Relaxed structures: Si0.03125Ge0.96875/ZnSe0.9375Te0.0625 on GaAs(110)

Each layer is strained to the substrate's lattice, and an alloy is one quasirandom cell.

A superlattice of the two layers (Ge62Se30Si2Te2Zn32), relaxed in r2SCAN:
128
Lattice="7.9917 0 0 0 11.302 0 0 0 32.0576" pbc="T T T"
Ge 5.993 4.288 0.94
Ge 1.956 9.97 0.93
Ge 1.999 4.288 0.962
Ge 6.039 9.964 0.961
Ge 3.997 0.02 1.085
Si 0.002 0.054 1.058
Ge 0.004 5.673 1.111
Ge 3.992 5.678 1.113
Ge 7.99 1.546 2.951
Ge 3.999 1.575 2.981
Ge 1.992 2.97 3.007
Ge 6.002 2.979 2.997
Ge 7.989 7.243 2.991
Ge 3.999 7.253 2.986
Ge 1.992 8.656 2.992
Ge 6 8.665 3.022
Ge 0 0.147 4.974
Ge 3.996 0.146 4.976
Ge 1.995 4.377 5.001
Ge 5.998 4.379 4.998
Ge 0.001 5.796 4.973
Ge 3.996 5.798 4.971
Ge 1.997 10.038 5.001
Ge 5.995 10.041 5.023
Ge 0.001 1.543 6.993
Ge 3.995 1.566 6.97
Ge 1.994 2.97 6.999
Ge 5.999 2.969 6.996
Ge 0.001 7.212 6.97
Ge 3.996 7.218 6.972
Ge 1.994 8.63 6.997
Ge 5.999 8.627 7.007
Ge 3.996 0.148 8.961
Si 0 0.15 8.955
Ge 1.998 4.388 8.987
Ge 5.994 4.388 8.986
Ge 0.001 5.798 8.963
Ge 3.995 5.799 8.961
Ge 1.969 10.064 8.984
Ge 6.023 10.064 8.987
Ge 0.001 1.536 10.917
Ge 3.995 7.221 10.945
Ge 3.995 1.56 10.953
Ge 1.992 2.963 10.974
Ge 5.999 2.963 10.977
Ge 0.001 7.21 10.955
Ge 1.992 8.63 10.976
Ge 5.999 8.629 10.972
Ge 7.991 0.165 12.941
Ge 3.994 5.816 12.944
Ge 3.996 0.165 12.954
Ge 1.996 4.4 12.963
Ge 5.996 4.403 12.967
Ge 0.002 5.816 12.957
Ge 1.997 10.057 12.973
Ge 5.994 10.059 12.958
Ge 5.993 8.503 14.843
Ge 1.999 2.838 14.852
Ge 5.992 2.847 14.864
Ge 1.998 8.497 14.865
Ge 3.998 1.448 15.028
Ge 7.989 1.448 15.018
Ge 3.999 7.103 15.018
Ge 7.987 7.108 15.025
Zn 0.005 5.615 16.892
Zn 3.989 5.614 16.889
Zn 0.006 11.278 16.908
Zn 3.988 11.277 16.915
Se 1.996 4.144 16.964
Se 5.993 4.14 16.991
Se 1.997 9.787 17.001
Se 5.992 9.786 16.964
Zn 5.992 8.221 18.863
Se 0.017 1.295 18.993
Se 3.976 1.298 18.995
Zn 1.995 2.708 18.967
Zn 5.993 2.671 18.985
Se 0.02 6.871 18.999
Se 3.973 6.87 18.997
Zn 1.997 8.309 18.983
Se 1.996 4.097 20.984
Se 5.993 4.09 20.986
Zn 3.998 5.504 21.019
Zn 7.987 5.504 21.018
Se 1.997 9.74 20.98
Te 5.993 9.738 20.955
Zn 0.086 11.244 21.011
Zn 3.908 11.243 21.008
Se 0.013 1.291 23.039
Se 3.982 1.294 23.03
Zn 1.996 2.707 22.995
Zn 5.994 2.687 22.99
Se 0.018 6.893 23.029
Se 3.977 6.893 23.032
Zn 1.997 8.338 22.99
Zn 5.993 8.261 23.069
Se 1.997 4.089 24.996
Se 5.995 4.093 24.995
Zn 0.012 5.486 25.02
Zn 3.984 5.485 25.023
Se 1.998 9.742 24.995
Se 5.994 9.747 24.996
Zn 0.008 11.161 25.031
Zn 3.99 11.16 25.014
Zn 5.993 8.252 26.914
Se 0.014 1.293 27.027
Se 3.984 1.295 27.003
Zn 1.999 2.708 26.99
Zn 5.995 2.689 26.994
Se 0.02 6.888 27.016
Se 3.977 6.885 27.022
Zn 1.999 8.334 26.991
Se 1.998 4.084 29.006
Se 5.997 4.081 28.999
Zn 0 5.486 29.031
Zn 4 5.489 29.043
Se 2.001 9.734 28.993
Te 5.991 9.727 29.019
Zn 0.086 11.216 29.044
Zn 3.909 11.229 29.021
Se 3.979 1.351 31.031
Se 0.02 6.943 31.035
Se 3.982 6.961 31.045
Se 0.013 1.33 31.088
Zn 2.004 2.843 31.13
Zn 5.984 2.821 31.113
Zn 1.992 8.476 31.118
Zn 6.007 8.379 31.234
